Relaxed surfaces of NaVN2 (P4/nmm)

Miller indices refer to the conventional cell with roughly a = 3.8 Å, c = 7.0 Å. A slab's termination, or an adsorbate's site, needn't be the most stable one. Unless it was free, the lattice is the bulk crystal's, which may come from another functional.

A (001) slab (8 N, 4 Na and 4 V atoms), relaxed in r2SCAN:
16
Lattice="3.6931 0 0 0 3.6931 0 0 0 27.5383" pbc="T T F"
Na 0.923 0.923 7.465
N 2.77 2.77 7.744
V 2.77 2.77 9.373
N 2.77 0.923 10.061
N 0.923 2.77 10.061
V 0.923 0.923 10.752
N 0.923 0.923 12.381
Na 2.77 2.77 12.714
Na 0.923 0.923 14.824
N 2.77 2.77 15.157
V 2.77 2.77 16.786
N 2.77 0.923 17.477
N 0.923 2.77 17.477
V 0.923 0.923 18.165
N 0.923 0.923 19.794
Na 2.77 2.77 20.073
